Relaxed structures from a DFT study of the fcc Cu(111) / fcc Ir(111) junction

They can include metastable forms and reference structures, such as a clean host or a free molecule. Learned potentials proposed many of the starting structures, and made any amorphous part.

The stack (Cu20Ir20), relaxed in r2SCAN under constraints:
40
Lattice="5.2473 0 0 -2.6237 4.5443 0 0 0 33" pbc="T T F"
Cu 0 1.515 6.5
Cu 2.624 1.515 6.5
Cu -1.312 3.787 6.5
Cu 1.312 3.787 6.5
Cu 1.312 0.757 8.508
Cu 3.936 0.757 8.508
Cu 0 3.03 8.508
Cu 2.624 3.03 8.508
Cu 1.312 2.268 10.513
Cu 3.936 2.268 10.513
Cu 0 4.54 10.513
Cu 2.624 4.54 10.513
Cu 0 1.509 12.525
Cu 2.624 1.51 12.525
Cu -1.312 3.782 12.525
Cu 1.312 3.782 12.525
Cu 1.312 0.756 14.529
Cu 3.935 0.756 14.529
Cu 0 3.028 14.529
Cu 2.623 3.028 14.529
Ir -1.312 2.272 16.695
Ir 1.312 2.272 16.695
Ir -2.624 4.544 16.695
Ir 0 4.544 16.695
Ir 0 1.516 18.944
Ir 2.623 1.516 18.944
Ir -1.312 3.788 18.944
Ir 1.312 3.788 18.944
Ir 1.311 0.756 21.208
Ir 3.935 0.756 21.208
Ir 0 3.028 21.208
Ir 2.623 3.028 21.208
Ir 1.311 2.27 23.454
Ir 3.935 2.27 23.454
Ir 0 4.542 23.454
Ir 2.623 4.542 23.454
Ir 0 1.512 25.716
Ir 2.623 1.512 25.716
Ir -1.312 3.784 25.716
Ir 1.311 3.784 25.716

The stack (Cu20Ir20), relaxed in r2SCAN under constraints:
40
Lattice="5.2473 0 0 -2.6237 4.5443 0 0 0 33" pbc="T T F"
Cu 0 1.515 6.5
Cu 2.624 1.515 6.5
Cu -1.312 3.787 6.5
Cu 1.312 3.787 6.5
Cu 1.312 0.757 8.508
Cu 3.936 0.757 8.508
Cu 0 3.03 8.508
Cu 2.624 3.03 8.508
Cu 1.311 2.267 10.513
Cu 3.935 2.267 10.513
Cu 0 4.54 10.513
Cu 2.623 4.539 10.513
Cu -0.001 1.509 12.525
Cu 2.623 1.509 12.525
Cu -1.313 3.782 12.525
Cu 1.311 3.781 12.525
Cu 1.31 0.755 14.524
Cu 3.934 0.755 14.524
Cu -0.002 3.027 14.524
Cu 2.622 3.027 14.524
Ir 1.31 2.271 16.704
Ir 3.933 2.271 16.704
Ir -0.002 4.543 16.704
Ir 2.622 4.543 16.704
Ir 1.31 0.754 18.955
Ir 3.933 0.754 18.955
Ir -0.002 3.027 18.955
Ir 2.621 3.027 18.955
Ir -0.002 1.514 21.216
Ir 2.622 1.514 21.216
Ir -1.314 3.786 21.216
Ir 1.31 3.786 21.216
Ir 2.622 0 23.465
Ir 5.246 0 23.465
Ir 1.31 2.273 23.465
Ir 3.934 2.273 23.465
Ir 1.31 0.758 25.727
Ir 3.934 0.758 25.727
Ir -0.002 3.03 25.727
Ir 2.622 3.03 25.727

The stack (Cu20Ir20), relaxed in r2SCAN under constraints:
40
Lattice="5.2473 0 0 -2.6237 4.5443 0 0 0 33" pbc="T T F"
Cu 0 1.515 6.5
Cu 2.624 1.515 6.5
Cu -1.312 3.787 6.5
Cu 1.312 3.787 6.5
Cu 1.312 0.757 8.508
Cu 3.936 0.757 8.508
Cu 0 3.03 8.508
Cu 2.624 3.03 8.508
Cu 1.312 2.268 10.511
Cu 3.935 2.268 10.511
Cu 0 4.54 10.511
Cu 2.624 4.54 10.511
Cu 0 1.51 12.529
Cu 2.623 1.51 12.529
Cu -1.312 3.782 12.529
Cu 1.312 3.782 12.529
Cu 1.311 2.266 14.538
Cu 3.935 2.266 14.538
Cu -0.001 4.538 14.538
Cu 2.623 4.538 14.538
Ir 1.311 0.75 16.703
Ir 3.935 0.75 16.703
Ir -0.001 3.022 16.703
Ir 2.623 3.022 16.703
Ir -0.001 1.506 18.952
Ir 2.623 1.506 18.952
Ir -1.313 3.778 18.952
Ir 1.311 3.778 18.952
Ir 1.311 2.266 21.215
Ir 3.934 2.266 21.215
Ir -0.001 4.538 21.215
Ir 2.623 4.538 21.215
Ir 1.311 0.751 23.462
Ir 3.934 0.751 23.462
Ir -0.001 3.023 23.462
Ir 2.622 3.023 23.462
Ir -0.001 1.509 25.723
Ir 2.622 1.509 25.723
Ir -1.313 3.781 25.723
Ir 1.311 3.781 25.723

The stack (Cu20Ir20), relaxed in r2SCAN under constraints:
40
Lattice="5.2473 0 0 -2.6237 4.5443 0 0 0 33" pbc="T T F"
Cu 0 1.515 6.5
Cu 2.624 1.515 6.5
Cu -1.312 3.787 6.5
Cu 1.312 3.787 6.5
Cu 1.312 0.757 8.508
Cu 3.936 0.757 8.508
Cu 0 3.03 8.508
Cu 2.624 3.03 8.508
Cu 1.312 2.267 10.511
Cu 3.935 2.268 10.511
Cu 0 4.54 10.511
Cu 2.624 4.54 10.511
Cu 0 1.511 12.529
Cu 2.623 1.511 12.529
Cu -1.312 3.783 12.529
Cu 1.311 3.783 12.528
Cu 1.311 2.266 14.533
Cu 3.935 2.266 14.533
Cu -0.001 4.538 14.533
Cu 2.623 4.538 14.533
Ir 1.311 0.749 16.712
Ir 3.935 0.749 16.712
Ir -0.001 3.021 16.712
Ir 2.623 3.021 16.712
Ir 1.311 2.266 18.963
Ir 3.935 2.266 18.963
Ir -0.001 4.538 18.963
Ir 2.623 4.538 18.963
Ir -0.001 1.507 21.224
Ir 2.623 1.507 21.224
Ir -1.312 3.78 21.224
Ir 1.311 3.78 21.224
Ir 1.311 0.749 23.473
Ir 3.935 0.749 23.473
Ir -0.001 3.021 23.473
Ir 2.623 3.021 23.473
Ir 1.311 2.264 25.734
Ir 3.935 2.264 25.734
Ir -0.001 4.536 25.734
Ir 2.623 4.536 25.734

The stack (Cu20Ir20), relaxed in r2SCAN under constraints:
40
Lattice="5.2473 0 0 -2.6237 4.5443 0 0 0 33" pbc="T T F"
Cu 0 1.515 6.5
Cu 2.624 1.515 6.5
Cu -1.312 3.787 6.5
Cu 1.312 3.787 6.5
Cu 1.312 0.757 8.508
Cu 3.936 0.757 8.508
Cu 0 3.03 8.508
Cu 2.624 3.03 8.508
Cu 1.311 2.266 10.511
Cu 3.935 2.266 10.511
Cu 0 4.539 10.511
Cu 2.623 4.539 10.511
Cu -0.001 1.509 12.528
Cu 2.623 1.509 12.528
Cu -1.313 3.782 12.528
Cu 1.311 3.781 12.528
Cu 1.31 2.264 14.54
Cu 3.934 2.264 14.54
Cu -0.002 4.536 14.54
Cu 2.622 4.536 14.54
Ir -0.002 1.51 16.726
Ir 2.621 1.51 16.726
Ir -1.314 3.782 16.726
Ir 1.309 3.782 16.726
Ir 1.309 2.265 18.975
Ir 3.933 2.265 18.975
Ir -0.003 4.537 18.975
Ir 2.621 4.537 18.975
Ir 1.31 0.752 21.237
Ir 3.933 0.752 21.237
Ir -0.002 3.024 21.237
Ir 2.622 3.024 21.237
Ir -0.002 1.511 23.485
Ir 2.622 1.511 23.485
Ir -1.314 3.783 23.485
Ir 1.31 3.783 23.485
Ir 1.31 2.268 25.747
Ir 3.934 2.268 25.747
Ir -0.002 4.541 25.747
Ir 2.622 4.541 25.747

The stack (Cu20Ir20), relaxed in r2SCAN under constraints:
40
Lattice="5.2473 0 0 -2.6237 4.5443 0 0 0 33" pbc="T T F"
Cu 0 1.515 6.5
Cu 2.624 1.515 6.5
Cu -1.312 3.787 6.5
Cu 1.312 3.787 6.5
Cu 1.312 0.757 8.508
Cu 3.936 0.757 8.508
Cu 0 3.03 8.508
Cu 2.624 3.03 8.508
Cu 1.312 2.266 10.513
Cu 3.935 2.266 10.513
Cu 0 4.538 10.513
Cu 2.623 4.538 10.513
Cu -0.001 1.508 12.526
Cu 2.623 1.508 12.526
Cu -1.312 3.78 12.526
Cu 1.311 3.78 12.526
Cu 1.311 0.754 14.53
Cu 3.935 0.753 14.53
Cu -0.001 3.026 14.53
Cu 2.623 3.026 14.53
Ir 2.623 0 16.69
Ir 5.247 0 16.69
Ir 1.311 2.272 16.69
Ir 3.935 2.272 16.69
Ir -0.001 1.516 18.96
Ir 2.623 1.516 18.96
Ir -1.313 3.788 18.96
Ir 1.311 3.788 18.96
Ir -0.001 0.002 21.236
Ir 2.623 0.002 21.236
Ir -1.313 2.274 21.236
Ir 1.311 2.274 21.236
Ir 1.311 0.759 23.477
Ir 3.934 0.759 23.477
Ir -0.001 3.032 23.477
Ir 2.622 3.032 23.477
Ir -0.001 1.517 25.739
Ir 2.622 1.517 25.739
Ir -1.313 3.789 25.739
Ir 1.311 3.789 25.739

One of the parted halves (Cu20), relaxed in r2SCAN with the first 8 atoms held:
20
Lattice="5.2473 0 0 -2.6237 4.5443 0 0 0 33" pbc="T T F"
Cu 0 1.515 6.5
Cu 2.624 1.515 6.5
Cu -1.312 3.787 6.5
Cu 1.312 3.787 6.5
Cu 1.312 0.757 8.508
Cu 3.936 0.757 8.508
Cu 0 3.03 8.508
Cu 2.624 3.03 8.508
Cu 0 0.003 10.514
Cu 2.622 0.001 10.514
Cu 1.311 2.275 10.514
Cu 3.934 2.274 10.514
Cu -0.002 1.519 12.522
Cu 2.621 1.519 12.522
Cu -1.313 3.79 12.522
Cu 1.311 3.792 12.522
Cu 1.31 0.768 14.5
Cu 3.934 0.768 14.501
Cu -0.002 3.04 14.5
Cu 2.622 3.04 14.501

One of the parted halves (Ir20), relaxed in r2SCAN with the first 8 atoms held:
20
Lattice="5.2473 0 0 -2.6237 4.5443 0 0 0 33" pbc="T T F"
Ir 1.311 2.27 23.454
Ir 3.935 2.27 23.454
Ir 0 4.542 23.454
Ir 2.623 4.542 23.454
Ir 0 1.512 25.716
Ir 2.623 1.512 25.716
Ir -1.312 3.784 25.716
Ir 1.311 3.784 25.716
Ir -1.31 2.269 16.72
Ir 1.313 2.269 16.72
Ir -2.622 4.541 16.72
Ir 0.001 4.541 16.719
Ir 0.001 1.513 18.946
Ir 2.625 1.513 18.945
Ir -1.311 3.785 18.945
Ir 1.313 3.785 18.945
Ir 1.312 0.755 21.202
Ir 3.936 0.755 21.202
Ir 0 3.027 21.202
Ir 2.624 3.027 21.202
